Relaxed structures: I4/mmm BaO2(001) on I-42d ZnSiAs2(100)

4 cells of BaO2(001) on 1 of ZnSiAs2(100), with [110] along [010]; the film is strained by +4.3% and +1.7% in the plane and −1.1% along its normal. The learned potential PET-MAD placed the film on the substrate, for up to three pairs of terminations. DFT then relaxed up to 6 Å on each side of the interface, with the rest of the substrate held and the rest of the film rigid, and the same atoms of each slab alone.

The interface (32 As, 24 Ba, 48 O, 16 Si and 16 Zn atoms), relaxed in r2SCAN+rVV10:
136
Lattice="5.5918 0 0 0 10.9018 0 0 0 56" pbc="T T F"
As 1.087 0.588 7.035
As 4.821 9.709 7.188
Si 2.855 10.704 8.512
Zn 0.359 2.205 8.693
Si 0.398 8.126 8.666
Zn 2.111 6.354 8.825
As 4.02 1.402 9.849
As 4.31 6.88 9.834
As 1.393 4.137 9.861
As 1.541 9.562 10.106
Zn 5.534 0.068 11.299
Si 2.773 2.779 11.286
Si 5.543 5.436 11.259
Zn 2.883 8.112 11.394
As 4.194 4.088 12.632
As 1.468 1.363 12.703
As 1.327 6.814 12.703
As 4.194 9.539 12.774
Si 2.796 0 14.101
Zn 0 2.725 14.101
Zn 2.796 5.451 14.101
Si 0 8.176 14.101
As 1.398 9.539 15.428
As 4.123 1.363 15.499
As 4.264 6.814 15.499
As 1.398 4.088 15.569
Zn 0 0 16.897
Si 2.796 2.725 16.897
Si 0 5.451 16.897
Zn 2.796 8.176 16.897
As 4.194 4.088 18.224
As 1.468 1.363 18.295
As 1.327 6.814 18.295
As 4.194 9.539 18.365
Si 2.796 0 19.693
Zn 0 2.725 19.693
Zn 2.796 5.451 19.693
Si 0 8.176 19.693
As 1.398 9.539 21.02
As 4.123 1.363 21.091
As 4.264 6.814 21.091
As 1.398 4.088 21.161
Zn 0 0 22.489
Si 2.796 2.725 22.489
Si 0 5.451 22.489
Zn 2.796 8.176 22.489
As 4.17 4.107 23.798
As 1.527 1.291 23.893
As 1.293 6.872 23.892
As 4.263 9.481 23.964
Zn 5.559 2.681 25.155
Zn 2.798 5.55 25.219
Si 2.873 10.789 25.296
Si 0.031 8.2 25.419
As 1.344 4.122 26.511
As 4.146 1.32 26.638
As 4.147 6.883 26.735
As 1.558 9.506 26.812
Zn 0.677 0.714 27.733
Si 2.412 2.446 27.765
Si 5.38 5.202 27.868
Zn 3.338 8.334 28.647
As 3.883 3.738 29.144
As 0.875 6.799 29.423
O 2.664 4.91 29.637
O 5.075 7.915 29.576
O 3.048 9.644 30.2
O 0.743 1.129 30.67
O 0.84 6.383 31.186
Ba 0.69 9.438 31.346
Ba 3.595 1.18 31.384
Ba 0.939 3.685 31.428
Ba 3.643 6.338 31.468
O 3.391 9.209 31.599
O 0.675 1.053 32.159
O 3.487 3.655 32.176
O 3.498 0.906 33.999
O 0.744 3.883 34.002
O 3.57 6.585 34.002
O 0.685 9.131 33.99
Ba 3.544 3.731 34.633
Ba 0.731 1.077 34.742
Ba 3.505 9.237 34.742
Ba 0.745 6.47 34.823
O 3.526 1.039 35.472
O 0.73 3.764 35.472
O 3.526 6.49 35.472
O 0.73 9.215 35.472
O 0.732 1.039 37.352
O 3.528 3.765 37.352
O 0.732 6.49 37.352
O 3.528 9.216 37.352
Ba 3.528 1.041 38.097
Ba 0.732 3.767 38.097
Ba 3.528 6.492 38.097
Ba 0.732 9.218 38.097
O 0.73 1.039 38.842
O 3.526 3.764 38.842
O 0.73 6.49 38.842
O 3.526 9.215 38.842
O 3.528 1.039 40.722
O 0.732 3.765 40.722
O 3.528 6.49 40.722
O 0.732 9.216 40.722
Ba 0.732 1.041 41.467
Ba 3.528 3.767 41.467
Ba 0.732 6.492 41.467
Ba 3.528 9.218 41.467
O 3.526 1.039 42.212
O 0.73 3.764 42.212
O 3.526 6.49 42.212
O 0.73 9.215 42.212
O 0.732 1.039 44.093
O 3.528 3.765 44.093
O 0.732 6.49 44.093
O 3.528 9.216 44.093
Ba 3.516 1.036 44.83
Ba 0.72 3.762 44.83
Ba 3.516 6.487 44.83
Ba 0.72 9.212 44.83
O 0.72 1.039 45.571
O 3.515 3.765 45.571
O 0.72 6.49 45.571
O 3.515 9.216 45.571
O 3.522 1.035 47.427
O 0.726 3.76 47.427
O 3.522 6.486 47.427
O 0.726 9.211 47.427
Ba 0.721 1.029 48.166
Ba 3.517 3.754 48.166
Ba 0.721 6.479 48.166
Ba 3.517 9.205 48.166
O 3.515 1.029 48.923
O 0.719 3.754 48.923
O 3.515 6.48 48.923
O 0.719 9.205 48.923

The strained slab of I4/mmm BaO2(001) alone (24 Ba and 48 O atoms), relaxed in r2SCAN+rVV10:
72
Lattice="5.5918 0 0 0 10.9018 0 0 0 32" pbc="T T F"
O 0.735 1.032 6.849
O 3.528 3.758 6.849
O 0.733 6.484 6.849
O 3.53 9.209 6.849
Ba 3.532 1.033 7.621
Ba 0.738 3.758 7.621
Ba 3.534 6.484 7.621
Ba 0.737 9.209 7.621
O 0.736 1.035 8.338
O 3.528 3.76 8.338
O 0.732 6.485 8.338
O 3.53 9.211 8.338
O 3.528 1.037 10.213
O 0.729 3.762 10.213
O 3.525 6.488 10.213
O 0.731 9.213 10.213
Ba 0.739 1.035 10.949
Ba 3.534 3.761 10.949
Ba 0.738 6.486 10.949
Ba 3.534 9.212 10.949
O 3.538 1.037 11.689
O 0.742 3.762 11.689
O 3.538 6.488 11.689
O 0.742 9.213 11.689
O 0.744 1.037 13.569
O 3.54 3.762 13.569
O 0.744 6.488 13.569
O 3.54 9.213 13.569
Ba 3.54 1.039 14.314
Ba 0.744 3.764 14.314
Ba 3.54 6.49 14.314
Ba 0.744 9.215 14.314
O 0.742 1.037 15.059
O 3.538 3.762 15.059
O 0.742 6.488 15.059
O 3.538 9.213 15.059
O 3.54 1.037 16.94
O 0.744 3.762 16.94
O 3.54 6.488 16.94
O 0.744 9.213 16.94
Ba 0.744 1.039 17.685
Ba 3.54 3.764 17.685
Ba 0.744 6.49 17.685
Ba 3.54 9.215 17.685
O 3.538 1.037 18.43
O 0.742 3.762 18.43
O 3.538 6.488 18.43
O 0.742 9.213 18.43
O 0.744 1.037 20.31
O 3.54 3.762 20.31
O 0.744 6.488 20.31
O 3.54 9.213 20.31
Ba 3.527 1.034 21.048
Ba 0.732 3.759 21.048
Ba 3.527 6.485 21.048
Ba 0.732 9.21 21.048
O 0.731 1.037 21.788
O 3.527 3.762 21.788
O 0.731 6.488 21.788
O 3.527 9.213 21.788
O 3.533 1.033 23.645
O 0.738 3.758 23.645
O 3.533 6.484 23.645
O 0.738 9.209 23.645
Ba 0.733 1.026 24.383
Ba 3.529 3.752 24.383
Ba 0.733 6.477 24.383
Ba 3.529 9.203 24.383
O 3.526 1.027 25.141
O 0.731 3.752 25.141
O 3.526 6.478 25.141
O 0.731 9.203 25.141
